Relaxed structures: amorphous SiO2/HfO2 with an oxide layer of 50% Ho and 50% Zr

Each slab has the added oxide between SiO2 below and HfO2 above. Learned potentials melted, quenched and relaxed it. DFT then relaxed only its middle, for up to 12 steps.

A slab (Hf24Ho4O110Si24Zr4), relaxed in r2SCAN:
166
Lattice="10.5 0 0 0 10.5 0 0 0 29" pbc="T T F"
O 4.976 3.59 5.275
O 7.311 4.863 5.327
O 5.118 6.359 5.336
O 6.064 8.851 5.388
O 5.819 0.955 5.477
O 8.28 0.032 5.608
O 8.697 2.614 5.581
O 0.345 1.408 5.654
O 3.318 1.573 5.754
Si 5.746 4.946 5.792
Si 4.845 2.131 6.027
O 3.46 8.271 5.991
Si 6.719 10.214 6.012
Si 8.514 4.124 6.139
O 9.864 5.05 6.085
Si 5.002 7.804 6.065
Si 9.296 1.217 6.158
Si 1.825 1.175 6.332
O 1.703 10.051 6.337
O 1.164 7.209 6.543
Si 2.095 8.552 6.817
Si 0.31 5.913 7.117
O 5.679 4.941 7.424
O 5.481 2.404 7.537
O 1.847 2.175 7.62
O 7.958 3.794 7.636
O 6.62 9.999 7.65
O 5.318 7.782 7.665
O 9.252 0.925 7.787
O 1.253 4.799 7.849
Si 6.4 3.652 8.108
O 9.771 6.56 8.142
O 2.117 8.838 8.416
Si 1.799 3.466 8.598
Si 5.643 9.071 8.599
O 8.858 8.914 8.816
O 4.357 10.012 8.917
Si 8.835 0.08 9.107
O 3.269 3.253 9.303
Si 9.216 7.433 9.366
Si 2.843 9.848 9.476
O 6.693 3.405 9.65
O 2.03 0.69 9.813
O 7.472 0.754 9.773
O 0.74 2.937 9.768
O 7.909 6.568 9.76
O 6.142 8.658 10.079
O 10 0.433 10.162
Si 0.717 1.452 10.511
Si 6.771 2.033 10.511
O 10.238 7.593 10.642
O 5.156 1.864 10.773
Si 3.807 2.838 10.812
O 3.022 9.237 10.95
Si 7.469 5.99 11.204
O 6.056 5.293 11.332
O 3.628 4.328 11.394
O 8.681 5.061 11.723
Si 6.014 8.327 11.653
O 7.554 2.328 11.887
O 4.572 7.466 11.915
O 0.7 1.625 12.109
O 3.177 2.024 12.103
O 1.934 7.155 12.086
O 7.257 7.387 12.09
Si 0.36 7.638 12.133
Si 3.122 8.246 12.182
Zr 4.571 5.325 12.736
O 5.973 9.578 12.661
O 0.537 4.264 12.793
O 0.33 9.117 12.834
Si 9.715 5.112 12.97
O 10.078 6.688 13.161
Hf 1.734 2.797 13.435
Ho 4.241 0.563 13.516
O 3.133 9.052 13.556
Zr 7.342 2.85 13.762
O 6.05 4.437 13.879
O 3.147 4.242 14.004
O 6.206 1.321 14.157
O 8.856 4.602 14.244
O 4.395 6.515 14.431
Si 0.095 9.44 14.406
Zr 6.769 9.536 14.671
O 8.977 9.646 14.651
O 2.859 1.576 14.8
O 7.082 7.642 15.021
O 0.508 0.368 15.13
O 8.67 2.203 15.199
O 0.856 8.323 15.339
O 4.925 9.696 15.292
Zr 6.198 5.913 15.392
O 1.092 3.427 15.5
Ho 3.528 8.075 15.616
Hf 2.855 4.54 15.988
Hf 9.212 0.583 16.199
Ho 9.54 4.038 16.216
O 2.112 6.299 16.434
O 7.315 0.018 16.521
O 4.797 4.548 16.495
O 7.412 4.712 16.507
Ho 1.784 1.536 16.671
O 5.2 7.045 16.851
Hf 0.742 7.64 17.231
O 10.099 2.001 17.462
O 9.914 6.058 17.48
O 10.058 9.447 17.47
O 5.019 2.174 17.701
O 2.599 3.32 17.732
O 2.434 8.528 17.9
Hf 6.072 4.019 17.955
Hf 6.276 0.691 18.139
O 5.244 9.445 18.065
O 7.493 2.607 18.242
Hf 6.027 7.516 18.514
O 2.638 0.706 18.597
O 6.975 5.669 18.905
O 7.906 8.027 18.919
Hf 3.663 2.417 19.225
O 7.89 0.408 19.278
Hf 9.143 2.228 19.312
Hf 8.943 6.066 19.257
Hf 9.305 9.438 19.337
Hf 3.605 9.509 19.252
O 9.721 4.164 19.645
O 4.945 3.942 19.689
O 10.314 7.628 19.701
O 4.903 0.717 19.829
O 10.333 0.666 19.858
O 4.669 7.739 19.859
O 3.653 2.414 21.446
O 8.904 2.41 21.445
O 3.655 5.907 21.441
O 8.902 5.912 21.441
O 3.652 9.423 21.438
O 8.901 9.422 21.437
O 0.928 2.412 21.644
O 6.178 2.409 21.635
O 0.925 5.909 21.638
O 6.176 5.905 21.642
O 0.926 9.414 21.634
O 6.175 9.409 21.638
Hf 5.059 0.659 21.927
Hf 10.309 0.662 21.929
Hf 5.06 4.156 21.932
Hf 10.312 4.159 21.933
Hf 5.065 7.657 21.928
Hf 10.313 7.662 21.925
Hf 2.396 2.41 23.032
Hf 7.643 2.406 23.027
Hf 2.398 5.909 23.023
Hf 7.648 5.906 23.026
Hf 2.397 9.414 23.022
Hf 7.648 9.411 23.023
O 3.686 0.662 23.4
O 8.935 0.659 23.402
O 3.688 4.161 23.404
O 8.935 4.161 23.401
O 1.25 7.662 23.447
O 3.689 7.663 23.393
O 8.94 7.663 23.394
O 1.244 0.659 23.456
O 6.492 0.659 23.453
O 1.247 4.163 23.458
O 6.495 4.155 23.457
O 6.501 7.657 23.453

A slab (Hf24Ho4O110Si24Zr4), relaxed in r2SCAN:
166
Lattice="10.5 0 0 0 10.5 0 0 0 30" pbc="T T F"
O 4.485 0.013 5.103
O 4.401 7.62 5.166
O 4.502 2.638 5.649
O 2.312 8.982 5.743
Si 3.951 9.093 5.702
O 3.802 5.15 5.845
Si 5.057 1.201 6.1
O 6.688 1.162 6.265
Si 4.222 6.594 6.446
O 2.048 3.235 6.477
Si 3.596 3.694 6.494
O 0.42 6.954 6.88
Si 1.615 8.083 6.952
O 10.227 4.294 7.103
O 8.996 0.065 7.152
O 5.656 6.439 7.189
O 4.698 9.013 7.166
O 8.428 6.353 7.378
O 2.917 7.122 7.361
Si 7.608 0.792 7.581
O 4.47 0.941 7.617
Si 0.862 3.185 7.577
Si 9.959 5.845 7.619
O 0.477 1.61 7.76
O 0.916 9.347 7.753
Si 10.395 0.1 8.014
O 4.059 3.789 8.041
Si 6.963 6.134 8.081
Si 5.059 10.08 8.313
O 6.933 4.547 8.371
O 8.03 2.126 8.452
O 6.671 10.283 8.48
O 1.39 3.783 9.004
Si 7.145 3.221 9.25
O 10.126 5.67 9.222
O 6.907 7.191 9.283
O 9.879 0.012 9.567
O 5.703 2.609 9.627
Si 4.2 3.224 9.567
O 5.009 9.189 9.697
O 3.305 1.993 10.134
Si 0.703 4.814 10.112
Si 6.425 8.352 10.311
O 2.651 9.918 10.464
O 4.091 4.527 10.563
O 10.087 8.126 10.649
O 7.895 3.491 10.651
O 7.713 9.267 10.685
O 1.489 6.167 10.782
Si 9.32 9.553 10.784
Si 2.844 0.813 11.168
Ho 3.464 8.047 11.217
O 0.212 3.915 11.315
O 5.612 7.695 11.483
Si 0.503 7.226 11.652
O 1.627 1.362 12.107
Si 7.276 3.518 12.17
Si 4.424 4.658 12.175
O 9.675 10.344 12.154
Ho 10.042 2.103 12.28
O 6.032 4.516 12.343
O 3.965 0.625 12.433
O 1.541 8.206 12.406
O 6.75 2.01 12.485
O 4.122 6.166 12.74
O 10.059 6.558 12.763
O 3.498 3.605 12.932
O 8.587 3.784 13.039
O 4.195 8.601 13.378
Si 4.387 10.174 13.727
Hf 2.627 2.129 13.889
Si 4.846 7.131 13.914
Si 6.508 1.511 14.031
O 0.65 2.95 13.965
Ho 0.133 9.201 13.989
Zr 10.084 4.946 14.055
O 6.453 7.176 14.133
O 5.947 10.428 14.053
O 7.933 1.404 14.725
O 5.227 2.3 14.679
O 8.635 8.798 14.778
O 3.358 0.189 14.854
O 0.725 0.469 15.14
O 1.085 5.622 15.102
Si 7.684 7.528 15.19
O 4.084 6.768 15.256
O 8.65 6.215 15.401
O 1.617 8.463 15.376
O 9.427 3.81 15.664
O 2.555 2.594 15.771
Zr 0.286 2.313 16.11
Hf 2.33 6.764 16.241
Ho 7.744 10.447 16.328
O 6.963 8.115 16.544
Zr 4.534 2.271 16.68
Hf 2.121 9.965 16.656
O 9.314 1.232 17.212
O 6.332 1.415 17.173
Zr 9.499 5.173 17.191
O 5.742 3.883 17.331
O 3.76 0.522 17.623
O 0.546 3.729 17.564
O 3.183 5.491 17.583
O 0.718 6.394 17.668
O 2.881 8.374 17.699
O 1.383 1.161 17.773
O 0.318 9.222 17.829
O 3.53 3.066 18.364
O 8.462 4.087 18.375
O 8.654 6.849 18.373
O 7.535 9.816 18.486
Hf 7.031 2.797 18.586
Hf 7.009 7.87 18.63
Hf 10.322 0.426 18.789
Hf 1.769 4.655 18.82
Hf 4.833 5.004 18.784
O 5.202 7.046 18.905
Hf 10.441 7.581 19.195
Hf 2.935 1.368 19.325
Hf 3.464 8.239 19.794
O 6.554 1.42 20.049
O 6.014 3.865 19.957
O 0.354 5.574 19.954
O 3.386 5.03 20.121
O 9.639 9.478 20.142
O 9.213 1.56 20.155
O 1.592 3.119 20.227
O 1.53 8.104 20.312
O 1.278 0.625 20.392
Hf 7.719 10.339 20.415
O 3.642 10.088 20.499
O 7.128 8.389 20.628
O 4.007 2.075 20.9
O 9.477 7.277 21.145
Hf 0.251 2.137 21.491
O 3.895 7.468 21.509
Hf 3.11 3.849 21.779
Hf 5.78 2.156 21.875
Hf 0.06 5.694 21.992
Hf 10.454 9.009 22.028
O 6.61 0.055 22.106
O 6.506 5.941 22.123
O 2.066 5.425 22.251
Hf 2.969 0.334 22.486
O 10.159 3.759 22.532
O 10.118 0.591 22.628
Hf 7.831 7.377 22.567
O 2.217 2.263 22.658
O 7.639 2.466 22.824
O 4.851 3.886 22.76
O 1.684 9.389 22.789
O 0.597 7.3 23.037
Hf 2.688 7.458 23.041
O 8.774 9.057 23.185
O 4.685 1.077 23.31
O 8.895 5.799 23.273
Hf 8.407 0.715 23.744
O 3.805 9.191 23.741
Hf 5.725 9.642 23.723
Hf 5.493 5.599 23.783
O 6.291 7.67 23.893
Hf 8.531 3.842 23.958
O 3.739 6.331 24.285
O 6.877 4.601 24.757
O 6.965 0.023 24.914
O 9.13 2.187 24.863

A slab (Hf24Ho4O110Si24Zr4), relaxed in r2SCAN:
166
Lattice="10.5 0 0 0 10.5 0 0 0 29" pbc="T T F"
O 0.985 2.749 5.126
O 1.237 5.369 5.253
O 4.037 5.784 5.324
O 2.121 0.061 5.5
O 10.129 0.573 5.501
O 2.299 7.861 5.478
O 9.185 4.072 5.709
Si 1.067 1.28 5.835
Si 0.334 4.105 5.823
O 6.572 4.59 5.812
Si 2.515 6.272 5.801
O 8.583 8.67 5.805
O 7.373 2.01 5.888
O 6.233 7.219 5.872
Si 5.492 5.781 6.138
Si 7.741 3.559 6.34
O 6.373 9.893 6.345
Si 1.964 9.177 6.375
Si 9.562 9.841 6.413
Si 7.108 8.425 6.504
Si 7.122 0.737 6.903
O 0.416 9.106 6.925
O 8.574 0.166 7.43
O 1.441 1.63 7.404
O 0.587 4.054 7.424
O 2.531 6.176 7.418
O 5.068 5.57 7.698
O 2.905 9.26 7.701
O 7.752 3.458 7.995
O 3.155 3.699 7.969
Si 1.657 3.068 8.14
O 7.347 8.009 8.064
O 6.284 1.317 8.16
Si 3.575 5.255 8.253
Si 7.222 2.358 9.073
Si 2.312 9.253 9.254
O 1.091 10.25 9.445
Si 7.165 8.505 9.567
O 8.455 1.588 9.716
O 1.157 2.967 9.693
O 1.766 7.759 9.69
O 3.743 5.394 9.848
O 6.057 9.572 9.907
O 6.399 3.142 10.218
O 8.671 8.937 10.22
O 3.522 9.552 10.265
Ho 9.9 0.33 10.442
O 7.2 7.135 10.507
O 10.027 6.7 10.649
Si 1.101 7.093 10.986
Si 8.704 7.467 11.088
Si 4.886 9.648 11.101
Si 1.321 3.061 11.299
Si 3.299 5.09 11.391
O 1.815 5.742 11.405
O 2.824 3.519 11.648
Si 6.827 3.547 11.733
O 4.865 0.625 11.781
O 1.02 1.51 11.805
O 7.192 5.059 12.007
O 0.12 3.863 12.091
O 5.214 8.509 12.144
O 8.205 2.75 12.175
O 1.097 7.992 12.333
O 4.309 5.617 12.482
O 5.631 2.982 12.672
O 8.562 7.705 12.674
O 10.051 10.152 12.68
Ho 6.113 6.689 12.803
Si 9.4 3.373 13.039
Si 5.156 1.493 13.097
Si 0.497 0.839 13.226
Hf 10.231 8.25 13.689
O 9.972 1.989 13.811
O 6.296 0.861 14.078
O 3.998 1.694 14.241
O 1.627 0.502 14.266
O 9.018 4.134 14.424
O 10.05 6.644 14.848
O 6.803 6.005 14.948
O 10.335 9.297 15.408
O 8.359 0.556 15.777
Zr 2.579 1.424 15.81
Zr 9.168 2.46 15.796
Zr 5.624 1.465 15.852
Zr 8.596 5.982 15.883
O 0.705 2.426 16.105
O 7.957 8.358 16.148
O 7.131 2.855 16.22
Ho 5.152 5.617 16.236
O 4.182 7.427 16.246
Si 8.971 9.64 16.175
O 4.144 2.886 16.348
O 4.055 0.08 16.383
O 9.078 4.341 17.166
Hf 3.779 8.831 17.529
O 1.892 9.821 17.688
O 6.425 6.63 17.771
O 9.299 9.671 17.822
O 9.39 7.008 17.909
O 2.422 1.833 18.02
O 9.174 1.952 17.979
O 5.686 4.301 18.047
O 2.536 4.503 17.987
O 5.772 9.315 18.031
O 5.819 1.651 18.092
O 2.231 7.349 18.14
Ho 0.665 3.224 18.172
Hf 7.428 3.11 18.306
Hf 7.478 8.316 18.261
Hf 0.54 8.41 18.371
Hf 4.016 3.146 18.467
Hf 2.195 0.485 19.533
Hf 2.431 5.86 19.518
O 3.858 9.841 19.5
Hf 5.691 0.288 19.584
Hf 9.25 0.599 19.556
O 7.695 4.626 19.626
O 0.507 4.799 19.615
Hf 5.795 5.774 19.591
Hf 9.333 5.828 19.606
O 7.58 9.877 19.691
O 0.446 9.861 19.79
O 4.087 4.589 19.947
O 4.208 7.086 19.905
O 4.055 1.818 20.048
O 0.529 1.892 19.97
O 7.569 1.916 20.01
O 7.566 7.185 20.016
O 0.476 7.253 20.044
O 2.304 0.752 21.671
O 5.813 0.756 21.669
O 9.314 0.755 21.665
O 2.302 6.004 21.673
O 5.811 6.009 21.669
O 9.309 6.008 21.676
O 2.307 3.276 21.871
O 5.809 3.28 21.861
O 9.308 3.283 21.863
O 2.317 8.529 21.868
O 5.816 8.532 21.86
O 9.319 8.53 21.868
Hf 0.555 2.162 22.154
Hf 4.059 2.165 22.157
Hf 7.561 2.164 22.15
Hf 0.566 7.413 22.162
Hf 4.066 7.416 22.155
Hf 7.565 7.415 22.156
Hf 2.308 4.748 23.256
Hf 5.811 4.749 23.25
Hf 9.308 4.748 23.256
Hf 2.317 9.998 23.257
Hf 5.818 9.998 23.252
Hf 9.319 10.001 23.252
O 0.56 0.787 23.626
O 4.062 0.789 23.625
O 7.57 0.789 23.62
O 0.56 6.037 23.633
O 4.058 6.039 23.623
O 7.557 6.041 23.628
O 0.554 3.596 23.683
O 4.062 3.6 23.681
O 7.557 3.599 23.679
O 0.57 8.845 23.689
O 4.072 8.848 23.683
O 7.565 8.848 23.681

A slab (Hf24Ho4O110Si24Zr4), relaxed in r2SCAN:
166
Lattice="10.5 0 0 0 10.5 0 0 0 29" pbc="T T F"
O 5.09 1.649 5.269
O 2.459 2.173 5.284
O 3.092 10.142 5.251
O 7.808 2.2 5.534
O 2.63 7.328 5.558
Si 3.602 1.123 5.754
O 10.441 2.784 5.849
O 6.095 4.151 5.795
O 2.141 4.635 5.942
O 9.418 0.23 6.012
Si 6.279 2.517 5.985
O 0.182 6.115 6.004
Si 3.26 8.761 6.101
Si 1.507 3.139 6.181
Si 9.194 1.832 6.31
Si 1.749 6.162 6.334
O 4.846 8.746 6.325
O 8.343 5.433 6.441
O 9.32 8.074 6.568
O 6.265 6.781 6.741
Si 6.777 5.261 6.786
Si 9.443 6.507 6.94
O 7.219 9.412 6.864
Si 8.832 9.543 6.965
Si 6.088 8.315 7.231
O 3.617 1.126 7.385
O 6.202 2.205 7.584
O 2.619 8.9 7.579
O 1.699 2.822 7.776
O 8.988 1.961 7.935
O 1.749 6.509 7.942
O 6.53 4.688 8.285
Si 3.077 2.262 8.412
O 4.138 3.494 8.512
O 9.324 9.931 8.463
O 9.465 6.393 8.572
Si 5.746 3.326 8.662
Si 2.61 7.685 8.654
O 5.972 8.357 8.864
O 3.969 6.852 8.967
Si 9.308 0.916 9.147
O 2.944 1.486 9.808
Si 5.33 7.313 9.891
O 0.163 1.255 10.015
Si 8.584 6.37 10.02
O 2.046 8.351 9.966
O 6.13 2.948 10.179
O 6.861 6.625 10.281
O 8.373 1.037 10.496
O 8.729 4.846 10.542
O 9.544 7.295 11.027
O 4.428 7.808 11.203
Si 3.099 1.069 11.394
Si 9.763 1.327 11.43
Si 2.85 8.408 11.367
O 4.644 1.441 11.738
Si 5.438 2.859 11.659
O 2.94 9.964 11.756
O 4.512 4.172 11.852
O 9.753 2.889 11.965
Si 9.276 4.418 12.005
Ho 2.362 4.09 12.086
O 2.1 2.019 12.189
O 0.202 5.333 12.221
Si 0.154 7.023 12.247
O 1.795 7.427 12.197
O 10.008 0.188 12.496
O 6.533 2.791 12.871
O 8.217 4.917 13.132
O 7.077 7.922 13.05
Zr 6.253 6.35 13.548
O 10.116 7.704 13.584
Ho 8.504 9.482 13.588
O 2.391 4.467 14.017
O 8.176 1.084 14.119
O 4.464 6.941 14.095
Si 6.851 1.963 14.242
O 5.526 1.103 14.625
O 9.973 3.272 14.766
Hf 8.486 4.524 15.202
O 6.997 5.938 15.347
Zr 1.132 4.337 15.442
O 9.683 9.564 15.364
O 7.14 2.936 15.532
O 9.967 5.81 15.54
Zr 3.371 7.812 15.506
Ho 10.145 1.173 15.582
O 4.322 9.55 15.739
O 6.977 9.624 15.671
Zr 10.481 7.807 15.8
O 1.733 8.989 15.777
Si 5.603 10.477 15.777
O 1.953 6.309 15.946
O 1.553 2.44 16.011
O 5.856 0.695 17.311
O 8.562 4.192 17.318
O 8.751 7.877 17.318
O 8.531 0.91 17.392
O 0.631 0.63 17.595
O 3.203 4.279 17.649
O 0.748 4.392 17.647
O 3.37 7.724 17.576
O 6.067 7.918 17.65
O 3.18 0.786 17.697
O 5.984 4.206 17.699
Ho 7.226 6.076 17.712
Hf 7.425 9.465 17.715
Hf 7.269 2.595 17.795
O 0.778 7.756 17.776
Hf 2.079 9.581 17.928
Hf 2.115 2.513 17.958
Hf 2.115 6.016 18.059
Hf 9.855 0.813 19.144
Hf 9.87 4.321 19.124
Hf 4.67 0.754 19.154
Hf 4.662 4.293 19.167
Hf 4.773 7.797 19.183
Hf 9.868 7.78 19.198
O 8.75 2.6 19.283
O 8.806 6.039 19.259
O 8.796 9.551 19.278
O 3.606 2.525 19.44
O 3.571 6.064 19.445
O 3.559 9.485 19.374
O 6.13 2.353 19.507
O 0.791 2.504 19.544
O 6.131 9.63 19.531
O 0.809 6.024 19.643
O 6.051 6.063 19.614
O 0.84 9.558 19.599
O 4.942 0.784 21.268
O 10.192 0.789 21.256
O 4.937 4.278 21.27
O 10.188 4.284 21.257
O 4.939 7.774 21.27
O 10.19 7.786 21.258
O 2.221 0.783 21.452
O 7.47 0.781 21.462
O 2.217 4.287 21.454
O 7.464 4.279 21.47
O 2.219 7.786 21.454
O 7.467 7.781 21.465
Hf 1.104 2.535 21.736
Hf 1.103 6.036 21.738
Hf 1.104 9.536 21.738
Hf 6.353 2.529 21.757
Hf 6.353 6.03 21.756
Hf 6.356 9.531 21.752
Hf 3.687 0.782 22.849
Hf 8.945 0.782 22.847
Hf 8.945 4.28 22.849
Hf 8.943 7.782 22.848
Hf 3.686 4.283 22.851
Hf 3.686 7.782 22.851
O 4.983 2.529 23.229
O 10.24 2.535 23.214
O 4.984 6.027 23.229
O 10.239 6.033 23.215
O 4.982 9.531 23.219
O 10.238 9.537 23.213
O 2.541 2.534 23.265
O 7.798 2.529 23.282
O 2.54 6.036 23.27
O 7.799 6.033 23.278
O 2.54 9.534 23.273
O 7.797 9.533 23.278

A slab (Hf24Ho4O110Si24Zr4), relaxed in r2SCAN:
166
Lattice="10.5 0 0 0 10.5 0 0 0 29" pbc="T T F"
O 4.387 8.602 5.067
O 2.157 7.042 5.207
O 7.006 9.18 5.232
O 1.742 9.541 5.285
O 4.971 0.527 5.477
O 9.665 8.575 5.494
Si 2.89 8.423 5.642
Si 5.517 9.542 5.784
O 5.868 2.868 5.921
O 2.182 4.626 5.946
O 10.315 5.756 5.887
O 10.125 0.453 6.014
O 7.888 6.806 5.99
O 8.047 4.34 6.091
Si 8.16 8.385 6.066
Si 0.329 9.527 6.104
O 3.144 2.26 6.23
Si 1.388 6 6.184
Si 4.702 1.822 6.388
O 0.4 2.81 6.405
Si 8.85 5.644 6.555
Si 1.938 3.24 6.709
Si 7.188 3.207 6.813
Si 9.874 1.693 6.986
O 8.286 2.009 6.969
O 3.113 8.473 7.259
O 5.635 9.435 7.397
O 0.643 9.047 7.642
O 1.496 6.551 7.716
O 8.072 8.752 7.66
O 4.987 1.571 7.981
O 8.966 5.626 8.179
Si 1.843 8.073 8.183
O 1.97 3.516 8.294
O 6.578 3.609 8.283
O 10.328 1.296 8.471
Si 6.776 9.222 8.524
Si 5.5 2.625 9.111
O 7.324 10.468 9.379
O 6.055 8.234 9.572
Si 8.851 6.05 9.726
O 2.252 8.272 9.725
O 4.036 2.975 9.78
Si 2.393 3.125 9.798
O 7.253 5.983 9.931
O 4.591 6.011 9.991
Si 10.404 1.133 10.064
O 9.531 7.515 10.094
Si 5.97 6.829 10.325
O 1.332 1.982 10.399
O 6.371 2.139 10.359
O 10.475 10.047 10.465
Si 7.436 0.958 10.684
O 8.972 1.59 10.705
O 2.329 4.455 10.743
O 9.438 4.901 10.689
Si 3.594 5.394 11.145
Si 9.959 8.67 11.194
Si 2.404 8.153 11.32
O 2.871 6.692 11.797
O 6.103 7.087 11.932
O 6.969 0.233 12.02
O 0.897 8.244 11.959
O 3.406 9.242 12.016
O 4.552 4.736 12.257
Si 9.271 4.742 12.316
O 8.931 8.773 12.399
O 10.291 3.559 12.747
O 7.71 4.448 12.786
O 9.629 6.141 13.004
Ho 6.934 8.975 13.132
Zr 6.075 5.428 13.273
Si 3.416 9.467 13.653
O 3.13 2.784 14.041
O 2.219 10.494 13.968
Zr 1.21 3.22 14.07
Ho 0.503 7.231 14.067
O 2.904 7.994 14.231
O 4.854 9.827 14.336
O 5.929 7.096 14.397
O 1.299 5.183 14.612
O 0.32 1.574 14.857
Si 1.082 0.17 15.13
O 4.762 4.905 15.085
O 0.132 9.352 15.148
O 7.467 9.617 15.316
Zr 4.139 6.895 15.382
Hf 3.916 3.209 15.773
O 9.941 6.837 16.011
Hf 5.908 10.09 16.288
O 5.109 1.654 16.386
O 1.953 3.273 16.399
O 1.874 0.349 16.549
O 4.962 8.248 16.594
Ho 9.184 8.697 16.617
Ho 0.789 5.277 16.698
O 2.509 6.768 16.723
Hf 1.404 1.774 17.815
O 4.154 3.965 17.841
O 10.037 0.74 17.908
O 7.03 0.955 17.989
O 6.855 8.999 18.015
O 10.373 3.42 18.13
O 0.177 8.673 18.221
O 7.125 3.483 18.303
O 3.363 1.626 18.521
Hf 5.365 2.279 18.453
Zr 1.972 7.767 18.492
O 3.528 9.194 18.455
Hf 8.688 2.128 18.583
Hf 5.208 7.787 18.614
O 1.163 5.897 18.817
O 6.092 6.084 18.786
O 3.596 6.663 19.375
O 8.908 5.851 19.495
Hf 3.545 4.699 19.648
O 1.414 0.862 19.724
Hf 10.455 4.67 19.833
Hf 7.231 4.88 19.767
Hf 10.358 9.991 19.763
Hf 7.058 10.098 19.788
Hf 3.32 0.054 19.869
O 5.301 0.821 19.905
O 8.694 0.846 20.078
O 1.862 3.732 20.228
O 5.239 3.658 20.218
O 8.814 3.405 20.286
O 5.483 8.744 20.316
O 1.722 8.865 20.302
O 8.701 8.854 20.282
O 0.029 4.753 21.924
O 3.53 4.754 21.926
O 7.031 4.751 21.925
O 0.037 10.005 21.92
O 3.536 9.999 21.921
O 7.031 10.003 21.923
O 0.03 2.228 22.118
O 3.533 2.226 22.111
O 7.028 2.225 22.116
O 0.027 7.477 22.119
O 3.53 7.474 22.122
O 7.035 7.473 22.113
Hf 1.781 3.343 22.404
Hf 5.279 3.345 22.406
Hf 8.779 3.343 22.407
Hf 1.78 8.591 22.404
Hf 5.283 8.591 22.405
Hf 8.78 8.593 22.404
Hf 0.032 0.755 23.505
Hf 3.533 0.755 23.503
Hf 7.029 0.757 23.507
Hf 0.025 6.005 23.51
Hf 3.527 6.005 23.511
Hf 7.031 6.007 23.508
O 1.784 1.901 23.928
O 5.278 1.906 23.934
O 8.778 1.906 23.933
O 1.778 4.709 23.88
O 5.277 4.713 23.881
O 8.778 4.713 23.88
O 1.774 7.152 23.934
O 5.283 7.154 23.932
O 8.776 7.157 23.939
O 1.785 9.96 23.875
O 5.284 9.962 23.878
O 8.784 9.966 23.872
